Relaxed structures from a DFT study of CH2 adsorbed on hydroxylated α-Al2O3(0001), with 15.3 bridging OH per nm²

They can include metastable forms and reference structures, such as a clean host or a free molecule. Learned potentials proposed many of the starting structures, and made any amorphous part.

The free adsorbate (CH2, net moment 2 μB), relaxed in r2SCAN+rVV10:
3
CH2
C -0.164 -0.21 -0.086
H -0.621 0.391 0.683
H 0.785 -0.181 -0.596

A slab (Al49CH23O84), relaxed in r2SCAN+rVV10 with the first 35 atoms held:
157
Lattice="12.5758 0 0 -6.2879 10.891 0 0 0 24" pbc="T T F"
Al 0.001 0 5
Al 8.085 1.556 5
Al 3.594 3.112 5
Al -0.897 4.668 5
Al 7.187 6.224 5
Al 2.696 7.78 5
Al -1.796 9.335 5
O 11.002 0.59 5.137
O 1.299 1.069 5.137
O 3.871 1.453 5.137
O 6.511 2.146 5.137
O 9.383 2.625 5.137
O -0.621 3.009 5.137
O 2.019 3.702 5.137
O 4.892 4.181 5.137
O 7.464 4.565 5.137
O -2.472 5.258 5.137
O 0.401 5.737 5.137
O 2.972 6.121 5.137
O 5.612 6.814 5.137
O -4.091 7.293 5.137
O -1.519 7.677 5.137
O 1.121 8.369 5.137
O 3.994 8.848 5.137
O 6.565 9.233 5.137
O -3.37 9.925 5.137
O -0.498 10.404 5.137
O 2.074 10.789 5.137
Al 5.391 1.038 6.002
Al 0.899 2.594 6.002
Al 8.984 4.149 6.002
Al 4.492 5.705 6.002
Al 0.001 7.261 6.002
Al -4.49 8.817 6.002
Al 3.594 10.373 6.002
Al 2.699 0.521 6.283
Al 10.782 2.077 6.28
Al 6.285 3.632 6.283
Al 1.799 5.184 6.279
Al -2.695 6.744 6.284
Al 5.393 8.296 6.279
Al 0.897 9.853 6.279
O 4.282 0.06 7.275
O 6.796 0.559 7.279
O 9.601 0.934 7.283
O -0.219 1.621 7.28
O 2.294 2.115 7.27
O 5.115 2.486 7.283
O 7.871 3.18 7.284
O 10.377 3.67 7.284
O 0.61 4.045 7.275
O 3.372 4.734 7.268
O 5.897 5.231 7.274
O 8.695 5.6 7.29
O -1.118 6.289 7.283
O 1.396 6.782 7.276
O 4.208 7.159 7.277
O 6.971 7.848 7.285
O -3.092 8.337 7.282
O -0.281 8.711 7.279
O 2.483 9.398 7.278
O 4.995 9.894 7.281
O -4.773 10.266 7.281
Al 0.009 0.003 8.145
Al 8.087 1.559 8.134
Al 2.692 7.773 8.143
Al 3.586 3.11 8.172
Al -0.898 4.665 8.153
Al 7.183 6.224 8.164
Al -1.791 9.337 8.153
Al 5.395 1.047 8.623
Al 0.906 2.599 8.61
Al 8.971 4.159 8.62
Al 4.486 5.707 8.598
Al -0.007 7.256 8.61
Al -4.487 8.818 8.616
Al 3.606 10.361 8.6
O 3.862 1.664 9.431
O 4.684 4.087 9.414
O 8.378 0.087 9.456
O 11.187 0.478 9.472
O 1.116 0.961 9.456
O 6.749 2.027 9.485
O 9.2 2.525 9.492
O -0.623 3.241 9.46
O 2.204 3.571 9.466
O 7.458 4.762 9.505
O -2.294 5.153 9.48
O 0.213 5.627 9.463
O 2.965 6.337 9.453
O 5.801 6.701 9.46
O 8.297 7.188 9.477
O -1.514 7.911 9.468
O 1.303 8.247 9.466
O 3.806 8.738 9.47
O 6.561 9.457 9.475
O -3.182 9.818 9.471
O -0.665 10.305 9.466
Al 2.71 0.536 10.384
Al 10.809 2.094 10.377
Al 6.181 3.604 10.385
Al 1.805 5.138 10.376
Al -2.686 6.764 10.398
Al 5.39 8.285 10.369
Al 0.904 9.83 10.386
Al 0.005 0.033 10.707
Al 8.128 1.486 10.679
Al -0.915 4.71 10.728
Al 7.173 6.231 10.748
Al 2.657 7.742 10.707
Al -1.807 9.394 10.73
Al 3.667 3.1 10.797
O 4.093 0.033 11.611
O 7.028 0.429 11.635
H 4.77 0.748 11.646
O 9.659 1.2 11.621
O -0.396 1.562 11.602
O 2.458 1.999 11.619
H 0.363 2.171 11.634
O 5.186 2.692 11.557
H 8.778 3.606 11.634
O 10.5 3.59 11.601
O 0.608 4.189 11.564
O 3.162 4.658 11.61
O 6.052 5.098 11.561
H 3.904 5.283 11.61
O 8.723 5.804 11.598
O -1.31 6.229 11.631
O 1.53 6.633 11.597
O 4.217 7.325 11.559
O 6.744 7.781 11.627
O -2.927 8.254 11.619
O -0.27 8.898 11.581
O 2.271 9.253 11.645
H 3.112 9.724 11.646
O 5.095 9.835 11.623
O -4.769 10.435 11.575
O 7.909 3.106 11.729
H -0.549 6.835 11.654
H 7.497 8.397 11.653
H 10.104 0.38 11.857
H 7.457 0.113 12.433
H 2.882 1.725 12.439
H -1.753 3.208 12.423
H 1.911 6.345 12.43
H -2.518 7.968 12.439
H 5.491 9.541 12.449
H 0.799 4.42 12.473
H 5.913 4.806 12.459
H 8.861 6.12 12.49
H 4.382 7.545 12.474
H -0.128 9.206 12.476
H -4.598 10.734 12.467
C 7.626 2.989 13.143
H 6.601 2.625 13.203
H 8.346 2.3 13.588
H 7.727 3.977 13.591

A slab (Al49CH23O84), relaxed in r2SCAN+rVV10 with the first 35 atoms held:
157
Lattice="12.5758 0 0 -6.2879 10.891 0 0 0 24" pbc="T T F"
Al 0.001 0 5
Al 8.085 1.556 5
Al 3.594 3.112 5
Al -0.897 4.668 5
Al 7.187 6.224 5
Al 2.696 7.78 5
Al -1.796 9.335 5
O 11.002 0.59 5.137
O 1.299 1.069 5.137
O 3.871 1.453 5.137
O 6.511 2.146 5.137
O 9.383 2.625 5.137
O -0.621 3.009 5.137
O 2.019 3.702 5.137
O 4.892 4.181 5.137
O 7.464 4.565 5.137
O -2.472 5.258 5.137
O 0.401 5.737 5.137
O 2.972 6.121 5.137
O 5.612 6.814 5.137
O -4.091 7.293 5.137
O -1.519 7.677 5.137
O 1.121 8.369 5.137
O 3.994 8.848 5.137
O 6.565 9.233 5.137
O -3.37 9.925 5.137
O -0.498 10.404 5.137
O 2.074 10.789 5.137
Al 5.391 1.038 6.002
Al 0.899 2.594 6.002
Al 8.984 4.149 6.002
Al 4.492 5.705 6.002
Al 0.001 7.261 6.002
Al -4.49 8.817 6.002
Al 3.594 10.373 6.002
Al 2.694 0.521 6.279
Al 10.78 2.075 6.279
Al 6.288 3.631 6.282
Al 1.799 5.186 6.281
Al -2.695 6.741 6.281
Al 5.39 8.297 6.282
Al 0.901 9.854 6.28
O 4.278 0.062 7.279
O 6.788 0.556 7.282
O 9.597 0.932 7.278
O -0.221 1.623 7.272
O 2.299 2.116 7.275
O 5.107 2.487 7.278
O 7.869 3.176 7.281
O 10.38 3.672 7.277
O 0.612 4.047 7.277
O 3.378 4.732 7.28
O 5.891 5.225 7.279
O 8.699 5.602 7.28
O -1.114 6.291 7.281
O 1.399 6.783 7.279
O 4.21 7.155 7.279
O 6.972 7.844 7.282
O -3.092 8.341 7.283
O -0.281 8.715 7.282
O 2.479 9.399 7.281
O 4.991 9.892 7.277
O -4.772 10.266 7.282
Al 12.57 0.001 8.148
Al -1.793 9.335 8.139
Al 8.089 1.555 8.152
Al 3.595 3.112 8.161
Al -0.901 4.667 8.153
Al 7.187 6.221 8.154
Al 2.701 7.776 8.153
Al 5.394 1.041 8.603
Al 0.889 2.605 8.602
Al 8.98 4.148 8.613
Al 4.491 5.698 8.617
Al 0.006 7.255 8.611
Al -4.494 8.818 8.616
Al 3.591 10.37 8.614
O 1.087 0.966 9.43
O 8.36 0.119 9.465
O 11.183 0.471 9.468
O 3.873 1.656 9.453
O 6.698 2.032 9.466
O 9.201 2.518 9.466
O -0.627 3.233 9.456
O 2.206 3.583 9.459
O 4.702 4.066 9.47
O 7.463 4.789 9.466
O -2.289 5.144 9.469
O 0.215 5.628 9.466
O 2.971 6.342 9.463
O 5.799 6.699 9.469
O 8.304 7.191 9.471
O -1.52 7.896 9.459
O 1.304 8.257 9.47
O 3.808 8.74 9.468
O 6.565 9.453 9.464
O -3.172 9.826 9.485
O -0.691 10.306 9.49
Al 2.636 0.554 10.326
Al 10.791 2.068 10.388
Al 6.285 3.627 10.392
Al 1.805 5.177 10.388
Al -2.695 6.73 10.39
Al 5.392 8.293 10.392
Al 0.914 9.851 10.395
Al 12.56 0.008 10.73
Al 8.072 1.581 10.722
Al -0.914 4.681 10.727
Al 7.163 6.241 10.728
Al 2.676 7.793 10.727
Al -1.798 9.312 10.695
Al 3.551 3.1 10.754
O -4.739 10.44 11.544
O 6.934 0.45 11.605
H 4.936 0.658 11.551
O 9.609 1.096 11.567
O -0.411 1.536 11.615
O 2.466 1.942 11.586
H 0.365 2.123 11.649
O 5.123 2.631 11.553
O 7.664 3.097 11.627
O -2.038 3.55 11.611
O 0.631 4.204 11.552
O 3.169 4.643 11.627
O 6.035 5.106 11.608
O 8.709 5.774 11.572
O -1.32 6.208 11.624
O 1.546 6.664 11.604
O 4.217 7.319 11.567
O 6.765 7.763 11.629
O -2.924 8.238 11.621
O -0.27 8.88 11.572
O 2.276 9.32 11.629
O 5.148 9.773 11.615
O 4.189 0.022 11.669
H 8.416 3.712 11.653
H 3.93 5.247 11.651
H -0.555 6.808 11.651
H 7.508 8.39 11.662
H 3.031 9.932 11.656
H -1.646 3.264 12.439
H 6.401 4.819 12.447
H 1.915 6.375 12.442
H -2.527 7.933 12.44
H 5.538 9.499 12.449
H -4.498 10.764 12.428
H 7.294 0.182 12.454
H 9.78 1.343 12.476
H 2.814 1.483 12.459
H 5.255 2.816 12.483
H 0.843 4.359 12.471
H 8.872 6.017 12.483
H 4.388 7.561 12.477
H -0.122 9.118 12.487
C 3.738 0.225 13.148
H -2.741 10.089 13.484
H 4.67 0.539 13.637

A slab (Al49CH23O84), relaxed in r2SCAN+rVV10 with the first 35 atoms held:
157
Lattice="12.5758 0 0 -6.2879 10.891 0 0 0 24" pbc="T T F"
Al 0.001 0 5
Al 8.085 1.556 5
Al 3.594 3.112 5
Al -0.897 4.668 5
Al 7.187 6.224 5
Al 2.696 7.78 5
Al -1.796 9.335 5
O 11.002 0.59 5.137
O 1.299 1.069 5.137
O 3.871 1.453 5.137
O 6.511 2.146 5.137
O 9.383 2.625 5.137
O -0.621 3.009 5.137
O 2.019 3.702 5.137
O 4.892 4.181 5.137
O 7.464 4.565 5.137
O -2.472 5.258 5.137
O 0.401 5.737 5.137
O 2.972 6.121 5.137
O 5.612 6.814 5.137
O -4.091 7.293 5.137
O -1.519 7.677 5.137
O 1.121 8.369 5.137
O 3.994 8.848 5.137
O 6.565 9.233 5.137
O -3.37 9.925 5.137
O -0.498 10.404 5.137
O 2.074 10.789 5.137
Al 5.391 1.038 6.002
Al 0.899 2.594 6.002
Al 8.984 4.149 6.002
Al 4.492 5.705 6.002
Al 0.001 7.261 6.002
Al -4.49 8.817 6.002
Al 3.594 10.373 6.002
Al 2.696 0.519 6.281
Al 10.78 2.075 6.28
Al 6.289 3.631 6.281
Al 1.797 5.187 6.28
Al -2.694 6.743 6.28
Al 5.391 8.299 6.281
Al 0.899 9.854 6.28
O 4.274 0.067 7.282
O 6.788 0.56 7.276
O 9.597 0.933 7.278
O -0.215 1.621 7.282
O 2.297 2.115 7.278
O 5.104 2.488 7.282
O 7.868 3.177 7.28
O 10.382 3.67 7.278
O 0.615 4.045 7.277
O 3.378 4.734 7.279
O 5.891 5.227 7.278
O 8.7 5.601 7.278
O -1.114 6.288 7.28
O 1.4 6.782 7.278
O 4.209 7.157 7.279
O 6.971 7.845 7.28
O -3.091 8.338 7.277
O -0.283 8.712 7.278
O 2.479 9.4 7.28
O 4.993 9.895 7.278
O -4.774 10.268 7.278
Al 8.084 1.554 8.15
Al -0.896 4.666 8.148
Al -1.795 9.335 8.149
Al 3.592 3.114 8.15
Al 7.189 6.223 8.151
Al 2.697 7.778 8.15
Al -6.285 10.889 8.152
Al 5.382 1.039 8.615
Al 0.9 2.591 8.613
Al 8.979 4.151 8.61
Al 4.491 5.707 8.611
Al -0.001 7.262 8.61
Al -4.492 8.82 8.613
Al 3.591 10.373 8.61
O 8.361 0.121 9.462
O 11.186 0.478 9.466
O 1.115 0.963 9.472
O 3.859 1.678 9.476
O 6.694 2.033 9.467
O 9.195 2.52 9.464
O -0.62 3.232 9.464
O 2.204 3.597 9.461
O 4.707 4.076 9.464
O 7.462 4.789 9.463
O -2.288 5.145 9.466
O 0.215 5.632 9.466
O 2.973 6.345 9.463
O 5.797 6.702 9.468
O 8.299 7.188 9.465
O -1.52 7.897 9.462
O 1.306 8.256 9.467
O 3.808 8.745 9.466
O 6.564 9.457 9.464
O -3.186 9.812 9.467
O -0.681 10.297 9.46
Al 2.7 0.514 10.414
Al 10.775 2.072 10.38
Al 6.292 3.63 10.389
Al 1.8 5.185 10.382
Al -2.694 6.74 10.386
Al 5.392 8.299 10.386
Al 0.901 9.852 10.385
Al 12.557 0.024 10.722
Al 8.06 1.575 10.721
Al 3.58 3.131 10.718
Al -0.921 4.688 10.717
Al 7.164 6.244 10.722
Al 2.674 7.8 10.721
Al -1.813 9.351 10.715
O 6.94 0.441 11.611
O 9.603 1.099 11.566
O -0.423 1.552 11.619
O 2.452 2.019 11.613
H 0.307 2.194 11.593
O 5.12 2.655 11.56
O 7.665 3.098 11.628
O -2.047 3.556 11.605
H 8.419 3.711 11.648
O 0.618 4.212 11.579
O 3.173 4.652 11.622
O 6.039 5.113 11.609
H 3.93 5.264 11.649
O 8.706 5.767 11.567
O -1.319 6.207 11.627
O 1.553 6.663 11.612
H -0.57 6.827 11.646
O 4.216 7.326 11.569
O 6.765 7.767 11.628
O -2.941 8.222 11.608
H 7.52 8.379 11.645
O -0.273 8.873 11.564
O 2.274 9.32 11.627
O 5.145 9.784 11.612
H 3.027 9.935 11.648
O -4.767 10.439 11.572
O -2.212 10.865 11.615
H 4.813 0.605 11.655
H 7.341 0.152 12.434
H -1.652 3.27 12.432
H 6.427 4.824 12.438
H 1.963 6.38 12.432
H -2.546 7.938 12.435
H 5.545 9.495 12.436
H 9.769 1.363 12.47
H 5.284 2.869 12.477
H 0.745 4.539 12.47
H 8.874 6.025 12.472
H 4.382 7.589 12.473
H -0.111 9.139 12.468
H -4.568 10.649 12.484
C 2.452 1.984 13.02
H 3.198 1.278 13.401
H 1.462 1.69 13.39
H 2.676 2.979 13.417

A slab (Al49CH23O84), relaxed in r2SCAN+rVV10 with the first 35 atoms held:
157
Lattice="12.5758 0 0 -6.2879 10.891 0 0 0 24" pbc="T T F"
Al 0.001 0 5
Al 8.085 1.556 5
Al 3.594 3.112 5
Al -0.897 4.668 5
Al 7.187 6.224 5
Al 2.696 7.78 5
Al -1.796 9.335 5
O 11.002 0.59 5.137
O 1.299 1.069 5.137
O 3.871 1.453 5.137
O 6.511 2.146 5.137
O 9.383 2.625 5.137
O -0.621 3.009 5.137
O 2.019 3.702 5.137
O 4.892 4.181 5.137
O 7.464 4.565 5.137
O -2.472 5.258 5.137
O 0.401 5.737 5.137
O 2.972 6.121 5.137
O 5.612 6.814 5.137
O -4.091 7.293 5.137
O -1.519 7.677 5.137
O 1.121 8.369 5.137
O 3.994 8.848 5.137
O 6.565 9.233 5.137
O -3.37 9.925 5.137
O -0.498 10.404 5.137
O 2.074 10.789 5.137
Al 5.391 1.038 6.002
Al 0.899 2.594 6.002
Al 8.984 4.149 6.002
Al 4.492 5.705 6.002
Al 0.001 7.261 6.002
Al -4.49 8.817 6.002
Al 3.594 10.373 6.002
Al 2.695 0.519 6.281
Al 10.78 2.075 6.281
Al 6.289 3.631 6.281
Al 1.797 5.187 6.281
Al -2.694 6.743 6.281
Al 5.39 8.298 6.28
Al 0.899 9.854 6.28
O 4.274 0.066 7.281
O 6.789 0.56 7.277
O 9.598 0.933 7.278
O -0.215 1.621 7.283
O 2.296 2.114 7.28
O 5.106 2.489 7.279
O 7.868 3.178 7.28
O 10.382 3.671 7.278
O 0.615 4.045 7.278
O 3.377 4.733 7.281
O 5.891 5.227 7.277
O 8.7 5.601 7.279
O -1.115 6.289 7.281
O 1.399 6.782 7.278
O 4.208 7.156 7.279
O 6.97 7.845 7.28
O -3.092 8.34 7.279
O -0.284 8.712 7.278
O 2.479 9.4 7.28
O 4.992 9.894 7.277
O -4.775 10.268 7.279
Al 8.085 1.555 8.15
Al 7.187 6.223 8.149
Al -1.795 9.336 8.149
Al 3.594 3.11 8.153
Al -0.895 4.666 8.151
Al 2.696 7.778 8.15
Al -6.287 10.888 8.15
Al 5.385 1.04 8.612
Al 0.898 2.591 8.615
Al 8.981 4.151 8.611
Al 4.489 5.705 8.611
Al -0.003 7.262 8.611
Al -4.493 8.821 8.613
Al 3.591 10.373 8.61
O 8.361 0.121 9.462
O 11.186 0.478 9.464
O 1.115 0.957 9.477
O 3.868 1.679 9.465
O 6.694 2.033 9.467
O 9.197 2.521 9.465
O -0.622 3.234 9.463
O 2.203 3.592 9.467
O 4.706 4.077 9.467
O 7.462 4.788 9.463
O -2.289 5.147 9.467
O 0.213 5.634 9.467
O 2.97 6.345 9.463
O 5.795 6.701 9.466
O 8.298 7.189 9.465
O -1.523 7.902 9.463
O 1.305 8.257 9.467
O 3.807 8.743 9.465
O 6.562 9.455 9.463
O -3.192 9.816 9.477
O -0.681 10.298 9.459
Al 2.698 0.523 10.412
Al 10.78 2.075 10.383
Al 6.29 3.628 10.386
Al 1.797 5.186 10.387
Al -2.695 6.744 10.385
Al 5.391 8.297 10.385
Al 0.901 9.852 10.384
Al 12.554 0.02 10.719
Al 8.063 1.576 10.721
Al 3.574 3.135 10.724
Al -0.922 4.691 10.722
Al 7.162 6.239 10.719
Al 2.674 7.8 10.722
Al -1.815 9.358 10.715
O 6.939 0.443 11.608
H 4.834 0.615 11.634
O 9.604 1.1 11.566
O -0.427 1.546 11.62
O 2.442 2.012 11.601
H 0.329 2.157 11.638
O 5.116 2.655 11.567
O 7.663 3.098 11.627
O -2.047 3.558 11.609
H 8.419 3.71 11.647
O 0.618 4.216 11.569
O 3.171 4.656 11.629
O 6.04 5.111 11.611
H 3.923 5.272 11.649
O 8.706 5.771 11.566
O -1.325 6.215 11.627
O 1.55 6.668 11.611
H -0.572 6.83 11.648
O 4.217 7.324 11.567
O 6.768 7.766 11.621
O -2.95 8.235 11.609
H 7.538 8.359 11.61
O -0.277 8.877 11.565
O 2.273 9.322 11.627
O 5.138 9.781 11.604
H 3.026 9.937 11.645
O -4.783 10.466 11.616
O -2.201 10.884 11.608
H 7.336 0.156 12.434
H -1.648 3.269 12.433
H 6.438 4.822 12.436
H 1.946 6.381 12.436
H -2.56 7.946 12.438
H 9.771 1.362 12.471
H 2.761 1.734 12.461
H 5.282 2.906 12.474
H 0.784 4.477 12.474
H 8.874 6.021 12.473
H 4.384 7.577 12.474
H -0.11 9.139 12.47
H 5.5 9.511 12.45
C -4.712 10.494 13.022
H -3.669 10.53 13.339
H 1.033 0.464 13.433
H -5.153 9.579 13.44
